Relaxed surfaces of NaLi2In3Rh4F24 (R-3)

Miller indices refer to the conventional cell with roughly a = 5.1 Å, c = 55.7 Å. A slab's termination, or an adsorbate's site, needn't be the most stable one. Unless it was free, the lattice is the bulk crystal's, which may come from another functional.

A (11-20) slab (96 F, 12 In, 8 Li, 4 Na and 16 Rh atoms), relaxed in r2SCAN with the first 46 atoms held:
136
Lattice="8.9552 0 0 2.9851 18.3881 0 0 0 24.5187" pbc="T T F"
F 4.421 8.014 10.227
Na 0 0 10.967
Li 2.985 2.228 10.967
In 5.97 2.392 10.967
Rh 8.955 4.766 10.967
Rh 2.985 6.87 10.967
In 5.97 9.194 10.967
Rh 8.955 11.518 10.967
Rh 2.985 13.622 10.967
In 5.97 15.996 10.967
Li 8.955 16.16 10.967
F 7.519 10.374 11.707
F 1.578 1.414 11.789
F 4.401 1.414 11.774
F 1.484 5.826 11.765
F 10.314 10.374 11.84
F 4.441 14.725 11.772
F 10.515 14.725 11.825
F 7.454 1.414 11.922
F 4.427 5.826 11.868
F 7.522 5.826 11.852
F 4.555 10.374 11.938
F 7.432 14.725 11.889
F 8.985 3.663 12.63
F 2.908 8.014 12.58
F 8.964 16.974 12.597
F 3.022 3.663 12.746
F 5.903 3.663 12.694
F 6.104 8.014 12.678
F 3.035 12.562 12.651
F 8.896 12.562 12.666
F 3.062 16.974 12.745
F 5.885 16.974 12.729
F 8.899 8.014 12.812
F 5.979 12.562 12.753
Na 4.478 0 13.552
Li 7.463 2.228 13.552
In 1.493 2.392 13.552
Rh 4.478 4.766 13.552
Rh 7.463 6.87 13.552
In 1.493 9.194 13.552
Rh 4.478 11.518 13.552
Rh 7.463 13.622 13.552
In 10.448 15.996 13.552
Li 4.478 16.16 13.552
F 3.042 10.374 14.292
F 2.447 9.071 6.746
F 7.322 14.878 7.008
F 3.095 16.191 7.242
F 8.946 3.474 7.297
F 9.134 17.272 7.362
F 3.086 3.778 7.563
F 6.011 3.863 7.607
F 5.977 7.608 7.579
F 3.307 12.749 7.575
F 8.82 7.984 7.709
F 6.027 12.554 7.666
F 8.845 12.695 7.654
Li 7.406 2.627 8.174
In 1.477 2.656 8.331
In 10.366 16.03 8.289
In 10.409 9.233 8.39
Rh 7.46 13.676 8.449
Li 4.39 15.57 8.38
Na 4.642 0.036 8.455
Rh 4.568 4.793 8.502
Rh 7.414 6.83 8.521
Rh 4.49 11.585 8.468
F 8.958 1.38 8.903
F 2.932 1.467 9.094
F 6.112 1.543 9.13
F 2.98 10.478 9.16
F 8.908 14.848 9.225
F 3.043 5.831 9.289
F 8.982 5.834 9.327
F 5.842 10.283 9.251
F 9 10.368 9.349
F 5.906 14.745 9.27
F 6.008 5.771 9.437
F 2.871 14.759 9.356
F 4.558 16.936 9.826
F 4.428 3.609 10.097
F 1.648 8.012 10.061
F 7.452 7.984 10.056
F 7.507 12.547 10.123
F 10.356 17.029 10.065
F 7.526 3.631 10.155
F 1.462 3.657 10.171
F 4.45 12.533 10.161
F 10.442 12.593 10.179
F 7.523 17.03 10.172
F 8.895 1.358 14.347
F 5.976 5.795 14.34
F 6.001 14.731 14.347
F 8.911 5.841 14.396
F 3.013 5.855 14.357
F 3.035 14.779 14.422
F 8.892 14.758 14.363
F 6.062 1.359 14.454
F 5.815 10.376 14.458
F 8.966 10.404 14.463
F 2.905 1.452 14.693
F 10.41 12.617 15.081
F 1.557 3.644 15.248
F 4.592 3.629 15.163
F 7.418 8.02 15.17
F 4.42 12.557 15.23
F 7.436 12.554 15.192
F 7.51 3.54 15.293
F 1.621 8.105 15.268
F 4.483 7.91 15.359
F 10.306 16.845 15.389
F 4.531 16.922 15.424
F 7.46 17.008 15.616
Rh 9.004 11.558 15.998
Rh 2.895 13.596 16.016
Li 3.073 2.818 16.139
Rh 8.957 4.712 16.07
Rh 2.972 6.803 16.05
In 6.009 9.155 16.129
Na 11.775 18.352 16.063
In 6.051 2.359 16.23
In 5.986 15.732 16.187
Li 9.012 15.761 16.345
F 7.598 10.405 16.809
F 4.155 5.64 16.943
F 7.573 5.693 16.865
F 1.436 5.835 16.853
F 10.441 10.781 16.94
F 10.407 14.525 16.911
F 4.377 14.61 16.955
F 7.284 1.117 17.157
F 7.472 14.914 17.222
F 4.368 2.197 17.277
F 9.096 3.51 17.511
F 5.015 9.317 17.772

A (11-26) slab (120 F, 15 In, 10 Li, 5 Na and 20 Rh atoms), relaxed in r2SCAN with the first 55 atoms held:
170
Lattice="8.9552 0 0 2.9851 19.1012 0 0 0 27.2484" pbc="T T F"
F 4.421 6.515 11.4
Rh 2.985 5.214 11.803
In 10.448 14.699 11.784
Li 4.478 14.857 11.829
F 8.918 13.257 12.215
F 1.484 3.993 12.289
F 2.955 13.226 12.327
F 6.037 13.243 12.266
F 4.427 3.965 12.387
F 7.522 3.969 12.372
In 5.97 7.451 12.432
Na 7.463 17.002 12.432
F 8.985 1.677 12.536
F 4.418 10.934 12.491
F 7.513 10.938 12.476
F 3.022 1.646 12.648
F 5.903 1.66 12.597
F 10.457 10.91 12.575
Li 7.463 0.046 13.035
In 1.493 0.204 13.079
Rh 8.955 9.689 13.061
F 7.519 8.387 13.463
F 1.359 8.351 13.592
Rh 2.985 11.714 13.63
F 4.486 15.2 13.618
F 2.908 18.144 13.591
F 9.041 18.14 13.606
Rh 4.478 2.489 13.722
F 2.908 5.878 13.665
F 4.555 8.325 13.686
F 10.362 15.164 13.746
F 5.961 18.104 13.734
F 6.104 5.852 13.76
F 7.539 15.16 13.76
F 8.899 5.816 13.888
Rh 7.463 4.514 14.291
In 5.97 13.999 14.273
Li 8.955 14.157 14.317
F 4.441 12.557 14.704
F 5.961 3.293 14.777
F 7.432 12.526 14.816
F 10.515 12.543 14.754
F 3.044 3.269 14.861
F 8.905 3.265 14.876
In 1.493 6.752 14.92
Na 2.985 16.302 14.92
F 4.508 0.977 15.025
F 3.035 10.238 14.965
F 8.896 10.234 14.979
F 7.5 0.946 15.136
F 1.425 0.96 15.086
F 5.979 10.21 15.063
Rh 4.478 8.989 15.549
Li 5.97 18.447 15.523
In 8.955 18.605 15.568
F 8.91 3.024 7.293
F 2.011 12.472 7.642
F 3.088 3.262 7.697
F 8.459 13.184 7.721
F 6.032 3.248 7.814
Li 7.365 1.84 7.914
F 4.587 5.706 7.977
F 5.019 13.275 8.047
In 1.448 1.999 8.103
F 7.651 10.48 8.169
Rh 9.233 11.502 8.165
F 7.472 15.792 8.22
F 8.942 0.587 8.283
F 3.396 15.114 8.287
F 2.898 0.679 8.532
F 10.197 9.743 8.538
F 5.13 17.081 8.522
Na 7.224 18.014 8.488
F 6.131 0.454 8.57
F 2.619 7.342 8.555
F 9.009 6.954 8.701
F 6.456 7.332 8.66
F 4.566 9.529 8.725
Rh 4.57 3.939 8.878
Rh 3.244 13.301 8.948
Li 8.742 14.666 9.006
In 5.667 15.186 9.033
In 4.521 7.485 9.15
Rh 7.55 5.795 9.326
F 10.465 13.763 9.849
Na 3.28 17.733 9.757
F 8.98 4.563 9.885
F 3.04 4.706 9.908
In 10.181 8.183 9.862
F 7.267 13.882 9.911
F 4.506 2.299 10.02
F 5.978 4.731 10.022
F 3.076 11.563 9.953
F 7.543 2.355 10.139
F 5.948 11.567 10.14
F 8.945 11.608 10.093
F 1.483 2.369 10.17
F 4.467 13.925 10.309
Li 2.99 0.867 10.459
In 6.047 0.923 10.56
Rh 4.462 10.339 10.551
F 3.108 8.837 10.722
F 9.035 15.813 10.834
F 7.422 18.78 10.775
F 5.722 8.784 10.864
F 5.859 15.947 10.967
F 4.625 18.911 11.096
F 1.647 6.586 11.201
F 7.435 6.689 11.157
F 8.916 9.055 11.174
Rh 7.441 12.405 11.165
F 3.017 15.921 11.231
F 10.495 18.797 11.199
Rh 8.967 3.178 11.264
F 3.074 7.641 15.951
F 7.332 5.153 16.075
F 8.828 7.495 16.111
Rh 7.448 11.001 16.085
Rh 9.005 1.855 16.219
F 1.66 5.222 16.237
F 4.539 5.244 16.217
F 5.695 7.622 16.24
F 9.067 14.409 16.189
F 5.868 14.575 16.212
F 7.405 17.431 16.16
F 4.53 17.494 16.297
F 10.426 17.448 16.397
F 3.006 14.547 16.589
Rh 3.126 4.008 16.721
In 10.514 13.178 16.961
F 6.049 11.856 17.13
F 2.959 0.459 17.183
F 7.465 2.603 17.227
F 1.519 2.783 17.188
F 8.893 11.755 17.173
F 4.621 2.804 17.259
F 4.53 9.675 17.339
F 1.465 9.055 17.37
F 7.425 9.534 17.369
F 5.911 0.24 17.561
F 0.195 0.464 17.607
F 2.625 11.48 17.641
Li 4.595 14.727 17.61
Na 7.496 15.294 17.573
In 5.084 6.434 17.898
Rh 8.751 8.116 17.932
Li 10.817 18.24 18.032
In 4.908 18.026 18.256
Rh 4.301 1.226 18.407
F 3.373 5.079 18.361
F 7.042 7.159 18.469
Rh 2.959 9.763 18.515
F 5.578 16.137 18.476
F 9.881 6.834 18.666
F 8.775 4.307 18.94
F 5.917 4.727 18.901
F 3.851 7.815 18.898
F 10.002 13.306 18.908
F 4.292 13.389 18.855
Rh 7.226 3.293 19.046
F 7.082 13.716 19.103
In 5.823 12.147 19.185
F 3.17 17.651 19.19
F 2.915 2.11 19.296
Li 9.158 11.693 19.418
F 6.664 18.684 19.373
F 5.704 1.998 19.567
F 4.367 10.628 19.641
F 10.374 10.074 19.673
F 7.394 11.086 19.852

A (01-12) slab (72 F, 9 In, 6 Li, 3 Na and 12 Rh atoms), relaxed in r2SCAN:
102
Lattice="5.1703 0 0 0 18.6288 0 0 0 31.3846" pbc="T T F"
F 1.617 4.004 7.664
Rh 0.006 4.98 8.059
F 3.447 5.982 8.189
F 0.925 1.436 8.4
Li 2.409 2.466 8.601
F 1.675 7.993 8.657
F 4.232 3.457 8.851
F 3.304 1.071 9.639
F 0.863 5.643 9.701
Rh 2.509 6.705 9.765
F 4.145 7.831 9.957
In 5.112 1.836 10.091
F 1.647 3.143 10.496
F 4.4 16.664 10.769
F 3.385 5.287 10.945
Na 2.605 17.919 11.118
F 1.664 7.618 11.315
F 0.77 0.58 11.423
In 5.04 8.564 11.65
F 3.487 9.894 11.669
F 4.221 2.831 11.77
F 1.792 11.982 12.044
Rh 2.568 3.897 12.111
F 3.494 14.182 12.311
In 4.96 15.517 12.315
F 1.676 16.198 12.315
F 0.892 4.945 12.384
F 4.271 7.075 12.814
F 3.547 0.404 12.889
Li 0.053 1.148 13.031
F 0.935 9.643 13.009
Rh 2.569 10.765 13.224
F 1.77 2.499 13.287
F 4.265 11.753 13.406
F 3.475 4.619 13.734
F 0.726 14.008 13.698
Li 2.513 15.145 13.686
F 4.073 16.323 13.95
Rh 5.132 5.706 13.969
F 1.531 6.906 14.169
F 0.858 0.069 14.252
F 3.377 9.268 14.366
In 2.626 0.973 14.603
F 1.659 11.596 14.771
F 4.347 2.234 14.875
Rh 5.144 12.661 14.929
F 0.827 4.423 15.195
F 3.494 13.723 15.177
F 1.766 15.891 15.3
F 4.239 6.621 15.478
In 2.585 7.879 15.692
Na 0 17.194 15.692
F 0.931 9.138 15.906
F 3.405 18.497 16.085
F 1.677 2.036 16.208
F 4.344 11.336 16.19
Rh 0.026 3.098 16.456
F 0.823 13.525 16.509
F 3.511 4.163 16.614
In 2.544 14.786 16.781
F 1.794 6.491 17.018
F 4.312 15.69 17.132
F 3.639 8.853 17.215
Rh 0.039 10.053 17.416
F 1.097 18.065 17.435
Li 2.658 0.613 17.699
F 4.444 1.75 17.686
F 1.695 11.14 17.651
F 0.905 4.006 17.979
F 3.4 13.26 18.097
Rh 2.601 4.994 18.16
F 4.235 6.115 18.376
Li 5.118 14.611 18.353
F 1.623 15.355 18.495
F 0.9 8.684 18.571
F 4.279 10.814 19.001
In 0.211 0.242 19.07
F 1.677 1.577 19.073
F 3.494 18.19 19.07
F 3.378 3.776 19.34
Rh 2.602 11.862 19.274
F 0.949 12.928 19.615
F 1.683 5.865 19.715
In 0.131 7.195 19.734
F 4.4 15.179 19.961
F 3.506 8.141 20.069
Na 2.565 16.469 20.266
F 1.785 10.472 20.44
F 0.77 17.724 20.616
F 3.524 12.616 20.889
In 0.058 13.923 21.294
F 1.026 7.928 21.428
Rh 2.661 9.054 21.62
F 4.307 10.115 21.684
F 1.867 14.687 21.746
F 0.938 12.302 22.534
F 3.495 7.766 22.727
Li 2.762 13.293 22.784
F 4.245 14.323 22.985
F 1.724 9.777 23.195
Rh 5.165 10.779 23.326
F 3.554 11.755 23.72

A (1 0 -1 10) slab (72 F, 9 In, 6 Li, 3 Na and 12 Rh atoms), relaxed in r2SCAN with the first 40 atoms held:
102
Lattice="5.1703 0 0 0 23.6831 0 0 0 26.369" pbc="T T F"
F 0.822 5.747 11.068
F 4.372 20.095 11.055
F 3.325 17.425 11.238
F 4.43 14.723 11.655
F 1.763 2.719 11.824
F 3.384 12.054 11.838
F 4.365 9.405 12.006
F 0.922 23.68 12.04
F 1.699 21.078 12.267
In 0 1.905 12.374
F 3.392 6.79 12.353
F 0.874 18.486 12.544
Rh 2.585 22.805 12.711
F 1.614 15.677 12.829
F 4.215 3.6 12.91
Li 2.585 8.314 12.939
Rh 0 20.23 12.879
F 0.901 13.021 13.029
F 3.443 0.876 13.123
Na 0 5.644 13.184
F 1.727 10.412 13.246
In 2.585 17.485 13.184
F 4.269 21.95 13.34
Li 2.585 2.973 13.43
F 0.955 7.688 13.459
Rh 0 14.74 13.49
F 3.557 19.294 13.54
Rh 2.585 12.166 13.658
F 4.297 16.484 13.825
F 1.778 4.498 14.016
In 0 9.382 13.995
F 3.471 13.892 14.102
F 4.249 11.291 14.329
F 0.806 1.882 14.363
F 3.408 8.569 14.545
F 1.787 22.917 14.531
F 0.74 20.247 14.714
F 1.845 17.545 15.131
F 4.348 5.541 15.301
F 0.798 14.876 15.314
F 0.993 20.073 7.535
F 4.219 0.25 8.073
F 0.469 9.801 8.34
F 3.754 21.066 8.531
F 1.298 13.085 8.623
Li 0.067 1.634 8.838
F 0.558 3.419 8.84
F 4.421 18.416 8.784
F 3.777 15.828 8.931
In 2.816 22.851 8.998
F 1.72 0.862 9.069
Rh 0.173 20.095 9.235
F 3.948 13.152 9.326
Rh 2.779 17.507 9.374
F 3.273 10.558 9.523
F 1.08 21.834 9.528
F 4.046 7.909 9.637
Na 2.502 2.906 9.71
F 3.287 5.121 9.692
In 0.148 14.59 9.741
F 1.115 16.447 9.685
Li 5.091 4.738 9.753
F 1.798 19.154 9.915
Rh 4.984 9.658 10.094
Rh 2.392 12.278 10.131
F 4.33 1.873 10.508
In 2.52 6.798 10.526
F 1.461 8.572 10.677
F 0.722 11.337 10.721
F 1.792 14.001 10.842
F 3.459 22.806 10.945
F 1.712 12.165 15.424
F 3.378 20.969 15.527
F 4.448 23.633 15.648
F 3.71 2.715 15.692
In 2.651 4.489 15.843
F 0.84 9.414 15.861
Rh 2.778 22.693 16.238
Rh 0.187 1.629 16.275
F 3.372 15.816 16.454
Li 0.079 6.55 16.616
In 5.023 20.381 16.628
F 1.125 3.378 16.732
F 1.883 6.167 16.677
Na 2.668 8.381 16.659
F 4.055 18.524 16.684
F 1.898 0.729 16.846
F 4.091 13.136 16.841
Rh 2.391 17.463 16.995
F 1.222 21.818 17.043
Rh 4.997 14.876 17.134
F 3.45 10.425 17.3
In 2.354 12.12 17.371
F 1.393 19.143 17.438
F 4.613 7.868 17.529
Li 5.103 9.654 17.531
F 0.749 16.554 17.585
F 3.873 21.885 17.746
F 1.416 13.904 17.838
F 4.701 1.487 18.029
F 0.951 11.037 18.296
F 4.177 14.898 18.834

A (01-18) slab (72 F, 9 In, 6 Li, 3 Na and 12 Rh atoms), relaxed in r2SCAN with the first 42 atoms held:
102
Lattice="5.1703 0 0 0 21.9247 0 0 0 25.9904" pbc="T T F"
F 3.507 13.959 11.025
F 4.215 16.68 10.966
F 3.557 8.743 11.07
F 4.372 11.354 11.067
F 4.249 0.65 11.21
F 3.384 3.256 11.168
F 4.199 5.866 11.165
F 3.541 19.854 11.269
Li 0 20.542 11.705
Rh 2.585 1.558 11.835
Rh 0 9.66 11.757
F 1.712 5.168 12.24
F 0.858 13.199 12.196
F 1.778 15.904 12.161
F 0.74 7.919 12.339
F 1.699 10.504 12.376
F 0.822 19.093 12.442
F 0.901 2.42 12.455
F 1.78 21.766 12.456
In 2.585 14.228 12.944
In 0 6.085 12.995
Na 0 17.048 12.995
In 2.585 19.867 13.046
F 4.269 9.75 13.536
F 3.391 12.329 13.535
F 4.348 15.003 13.549
F 3.471 1.667 13.615
F 4.43 4.252 13.652
F 3.459 7.002 13.75
F 3.392 18.192 13.829
F 4.312 20.897 13.795
Rh 0 2.51 14.233
Rh 2.585 10.612 14.155
Li 0 13.553 14.285
F 1.63 14.241 14.721
F 0.972 6.304 14.825
F 1.787 8.915 14.822
F 0.922 11.52 14.781
F 0.798 0.817 14.924
F 1.614 3.428 14.921
F 0.955 17.416 15.024
F 1.663 20.137 14.965
F 4.248 10.83 7.222
F 0.986 0.403 7.519
F 1.627 3.046 7.566
F 0.826 5.575 7.652
F 1.904 9.881 7.813
Li 2.483 1.334 7.98
Rh 0.085 3.963 8.221
F 4.123 7.816 8.292
Rh 2.962 11.468 8.341
F 4.415 18.472 8.311
F 3.509 15.562 8.556
F 3.353 21.628 8.564
F 4.304 2.226 8.665
F 4.215 12.944 8.703
F 3.528 4.821 8.761
In 5.005 16.742 9.117
In 5.145 0.333 9.242
In 2.552 8.45 9.221
Na 2.62 19.508 9.179
F 1.709 17.377 9.477
F 1.602 12.15 9.62
F 0.787 14.766 9.744
F 0.898 4.026 9.965
F 1.793 6.666 9.963
F 0.894 9.404 10.039
F 1.689 1.399 10.065
F 0.799 20.602 10.054
Rh 0.002 13.074 10.397
Li 2.56 15.913 10.351
Rh 2.591 4.944 10.495
Rh 2.58 7.227 15.495
Li 2.61 18.183 15.64
Rh 5.168 21.021 15.594
F 3.481 10.772 15.926
F 4.372 13.493 15.937
F 4.276 2.767 15.951
F 3.377 5.504 16.027
F 4.272 8.145 16.026
F 4.383 19.329 16.246
F 3.568 0.021 16.37
F 3.461 16.718 16.514
In 0.025 11.838 16.748
In 2.618 3.72 16.77
Na 2.551 14.588 16.812
In 0.165 17.354 16.873
F 1.642 7.35 17.23
F 0.866 9.944 17.326
F 0.955 21.151 17.287
F 1.818 12.467 17.426
F 1.662 18.533 17.435
Rh 2.208 0.703 17.649
F 1.047 4.354 17.698
F 0.755 15.623 17.68
Rh 5.085 8.207 17.77
Li 2.688 10.836 18.01
F 3.266 2.29 18.177
F 4.345 6.596 18.339
F 3.543 9.124 18.425
F 4.184 11.767 18.471
F 0.922 1.34 18.769
